Bi2InGaC2O2 (P3m1)

This crystal was derived from YAlCO (P63mc; itself a constructed crystal) by replacing Al by Ga, then making a 1 + 1 superlattice of Ga and In (0001) planes (on the ordered crystal's own axes), then replacing Y by Bi.

VASP relaxed the cell in PBEsol, with PBE PAW potentials (C, O, Ga_d, In_d, Bi_d), a 520 eV cutoff, Gaussian smearing of 0.02 eV, at least 30 steps in each loop of a response to a field. That geometry also served for the hybrid HSE06 (VASP). A copy was also relaxed with the machine-learned potential SevenNet-0+D3(BJ).

Computing times, on virtual CPUs of a shared AMD EPYC server
Method | k-points | One run
PBEsol (VASP) | 8×8×2 | 55 s on 1 CPU
r2SCAN (VASP) | 8×8×2 | 2.6 min on 1 CPU
HLE17 (VASP) | 8×8×2 | 16 min on 1 CPU
HSE06 (VASP) | 5×5×1 | 4.4 min on 4 CPUs
SevenNet-0+D3(BJ) | n/a | under 1 s on 1 CPU
One run is the wall time to compute the 8-atom cell from scratch, at fixed geometry with those k-points, plus any analysis of its bands, orbitals and charges, which differs between methods.

Spin-orbit coupling is left out of the properties listed below, though the crystal holds Bi. The formation energy's elemental references include diamond-cubic C.

The crystal is trigonal (P3m1). Its primitive cell in fractional coordinates:
a, b, c = 3.562, 3.562, 11.468 Å; α, β, γ = 90°, 90°, 120°
C 0.3333 0.6667 0.6623
C 0.6667 0.3333 0.1344
O 0 0 0.4021
O 0 0 0.8849
In 0 0 0.2162
Ga 0 0 0.7188
Bi 0.3333 0.6667 0.9912
Bi 0.6667 0.3333 0.5094

Property | PBEsol | HSE06 | SevenNet-0+D3(BJ)
Band gap (eV) | 0.59 | 1.32 | n/a
Formation energy (eV/atom) | 0.046 | n/a | 0.053
Volume per atom (Å³) | 15.75 | n/a | 15.92
Bulk modulus (GPa) | 127 | n/a | n/a

In PBEsol the gap is indirect; the valence edge is mainly C p.

At 0 K, PBEsol finds no imaginary vibration at the zone centre, though r2SCAN in the program VASP finds a vibration that is very soft or unstable. In PBEsol it is unstable against its elements.